Relaxed structures: F-43m CuI(100) on Pnnm RuP2(101)

2 cells of CuI(100) on 1 of RuP2(101), with [001] along [10-1]; the film is strained by −1.6% and −2.0% in the plane and +2.8% along its normal. The learned potential PET-MAD placed the film on the substrate, for up to three pairs of terminations. DFT then relaxed up to 6 Å on each side of the interface, with the rest of the substrate held and the rest of the film rigid, and the same atoms of each slab alone.

The interface (14 Cu, 14 I, 36 P and 18 Ru atoms), relaxed in r2SCAN+rVV10:
82
Lattice="5.8654 0 0 0 5.8914 0 0 0 56" pbc="T T F"
P 4.821 3.719 7.003
P 1.887 5.123 6.998
Ru 2.664 3.01 7.408
Ru 5.599 5.83 7.406
P 3.401 0.756 7.514
P 0.467 2.193 7.515
P 3.39 3.682 9.407
P 0.46 5.158 9.407
Ru 4.109 0.007 9.833
Ru 1.174 2.941 9.833
P 1.914 0.751 10.206
P 4.843 2.196 10.207
P 1.951 3.69 11.904
P 4.884 5.147 11.904
Ru 2.672 0 12.312
Ru 5.605 2.946 12.312
P 0.46 0.744 12.72
P 3.392 2.201 12.72
P 0.528 3.69 14.418
P 3.461 5.147 14.418
Ru 1.249 0 14.826
Ru 4.182 2.946 14.826
P 4.902 0.744 15.234
P 1.97 2.201 15.234
P 4.971 3.69 16.933
P 2.038 5.147 16.933
Ru 5.692 0 17.34
Ru 2.759 2.946 17.34
P 3.479 0.744 17.748
P 0.547 2.201 17.748
P 3.548 3.69 19.447
P 0.615 5.147 19.447
Ru 4.269 0 19.855
Ru 1.336 2.946 19.855
P 2.057 0.744 20.262
P 4.989 2.201 20.262
P 2.125 3.69 21.961
P 5.058 5.147 21.961
Ru 2.846 0 22.369
Ru 5.779 2.946 22.369
P 0.634 0.744 22.776
P 3.566 2.201 22.776
P 0.699 3.699 24.471
P 3.636 5.143 24.458
Ru 4.359 2.96 24.868
Ru 1.43 5.887 24.891
P 5.072 0.746 25.297
P 2.14 2.211 25.288
P 5.064 3.725 27.019
P 2.089 5.113 27.06
Ru 2.843 2.899 27.331
Ru 5.76 0.039 27.353
P 3.541 0.742 27.643
P 0.655 2.292 27.817
Cu 4.919 1.552 29.287
I 0.518 5.61 30.437
I 3.297 3.034 30.505
Cu 1.83 1.414 31.848
Cu 4.811 4.407 32.057
I 0.407 2.86 33.506
I 3.293 5.879 33.506
Cu 4.785 1.421 35.029
Cu 1.852 4.367 35.029
I 3.319 2.894 36.566
I 0.386 5.84 36.566
Cu 1.852 1.421 38.104
Cu 4.785 4.367 38.104
I 0.386 2.894 39.642
I 3.319 5.84 39.642
Cu 4.785 1.421 41.179
Cu 1.852 4.367 41.179
I 3.319 2.894 42.717
I 0.386 5.84 42.717
Cu 1.852 1.421 44.255
Cu 4.785 4.367 44.255
I 0.391 2.886 45.769
I 3.325 5.834 45.814
Cu 4.815 1.381 47.46
Cu 1.878 4.33 47.455
Cu 1.322 1.953 48.142
I 3.455 2.96 48.989
I 0.331 5.709 48.997

The strained slab of F-43m CuI(100) alone (14 Cu and 14 I atoms), relaxed in r2SCAN+rVV10:
28
Lattice="5.8654 0 0 0 5.8914 0 0 0 32" pbc="T T F"
I 3.225 3.046 6.646
I 0.479 5.8 6.652
Cu 4.215 0.915 7.51
Cu 1.839 1.485 8.178
Cu 4.774 4.425 8.184
I 0.354 2.927 9.828
I 3.286 5.874 9.873
Cu 4.749 1.446 11.386
Cu 1.817 4.391 11.386
I 3.283 2.918 12.924
I 0.35 5.864 12.924
Cu 1.817 1.446 14.461
Cu 4.749 4.391 14.461
I 0.35 2.918 15.999
I 3.283 5.864 15.999
Cu 4.749 1.446 17.537
Cu 1.817 4.391 17.537
I 3.283 2.918 19.074
I 0.35 5.864 19.074
Cu 1.817 1.446 20.612
Cu 4.749 4.391 20.612
I 0.355 2.91 22.126
I 3.29 5.858 22.172
Cu 4.779 1.406 23.818
Cu 1.843 4.354 23.812
Cu 1.286 1.978 24.499
I 3.419 2.984 25.346
I 0.295 5.733 25.354

The interface (14 Cu, 14 I, 36 P and 18 Ru atoms), relaxed in r2SCAN+rVV10:
82
Lattice="5.8654 0 0 0 5.8914 0 0 0 57.6" pbc="T T F"
P 4.821 3.719 6.847
P 1.887 5.123 6.842
Ru 5.599 5.83 7.25
Ru 2.664 3.01 7.252
P 3.401 0.756 7.357
P 0.467 2.193 7.359
P 3.39 3.682 9.251
P 0.46 5.158 9.251
Ru 4.109 0.007 9.676
Ru 1.174 2.941 9.677
P 1.914 0.751 10.05
P 4.843 2.196 10.051
P 1.951 3.69 11.748
P 4.884 5.147 11.748
Ru 2.672 0 12.156
Ru 5.605 2.946 12.156
P 0.46 0.744 12.563
P 3.392 2.201 12.563
P 0.528 3.69 14.262
P 3.461 5.147 14.262
Ru 1.249 0 14.67
Ru 4.182 2.946 14.67
P 4.902 0.744 15.078
P 1.97 2.201 15.078
P 4.971 3.69 16.776
P 2.038 5.147 16.776
Ru 5.692 0 17.184
Ru 2.759 2.946 17.184
P 3.479 0.744 17.592
P 0.547 2.201 17.592
P 3.548 3.69 19.29
P 0.615 5.147 19.29
Ru 4.269 0 19.698
Ru 1.336 2.946 19.698
P 2.057 0.744 20.106
P 4.989 2.201 20.106
P 2.125 3.69 21.805
P 5.058 5.147 21.805
Ru 2.846 0 22.212
Ru 5.779 2.946 22.212
P 0.634 0.744 22.62
P 3.566 2.201 22.62
P 0.694 3.693 24.316
P 3.628 5.147 24.317
Ru 4.349 2.957 24.726
Ru 1.428 5.885 24.729
P 5.077 0.75 25.123
P 2.136 2.19 25.104
P 5.069 3.711 26.863
P 2.093 5.108 26.949
Ru 5.778 0.07 27.199
Ru 2.876 2.891 27.191
P 3.61 0.714 27.522
P 0.692 2.18 27.565
Cu 4.398 5.755 29.52
Cu 5.822 1.88 29.681
I 3.545 3.33 29.745
I 0.747 3.055 31.992
I 3.735 0.242 32.051
Cu 2.313 4.511 33.458
Cu 5.26 1.613 33.568
I 0.828 0.102 35.071
I 3.761 3.047 35.071
Cu 2.295 1.574 36.609
Cu 5.227 4.52 36.609
I 3.761 0.102 38.147
I 0.828 3.047 38.147
Cu 5.227 1.574 39.684
Cu 2.295 4.52 39.684
I 0.828 0.102 41.222
I 3.761 3.047 41.222
Cu 2.295 1.574 42.759
Cu 5.227 4.52 42.759
I 3.761 0.102 44.297
I 0.828 3.047 44.297
Cu 5.223 1.56 45.834
Cu 2.301 4.529 45.834
I 0.833 0.105 47.385
I 3.764 3.049 47.375
Cu 1.746 2.135 48.663
Cu 5.781 3.969 48.666
I 0.831 3.046 50.773

The strained slab of F-43m CuI(100) alone (14 Cu and 14 I atoms), relaxed in r2SCAN+rVV10:
28
Lattice="5.8654 0 0 0 5.8914 0 0 0 35.84" pbc="T T F"
I 3.691 2.993 6.848
Cu 2.776 2.075 8.948
Cu 4.604 3.914 8.948
I 3.691 0.049 10.224
I 0.758 2.995 10.232
Cu 5.165 1.51 11.772
Cu 2.22 4.475 11.771
I 0.761 0.049 13.307
I 3.694 2.995 13.307
Cu 2.228 1.522 14.845
Cu 5.16 4.468 14.845
I 3.694 0.049 16.382
I 0.761 2.995 16.382
Cu 5.16 1.522 17.92
Cu 2.228 4.468 17.92
I 0.761 0.049 19.457
I 3.694 2.995 19.457
Cu 2.228 1.522 20.995
Cu 5.16 4.468 20.995
I 3.694 0.049 22.533
I 0.761 2.995 22.533
Cu 5.156 1.508 24.07
Cu 2.234 4.477 24.07
I 0.766 0.053 25.621
I 3.697 2.996 25.611
Cu 1.678 2.082 26.899
Cu 5.714 3.917 26.902
I 0.763 2.994 29.009
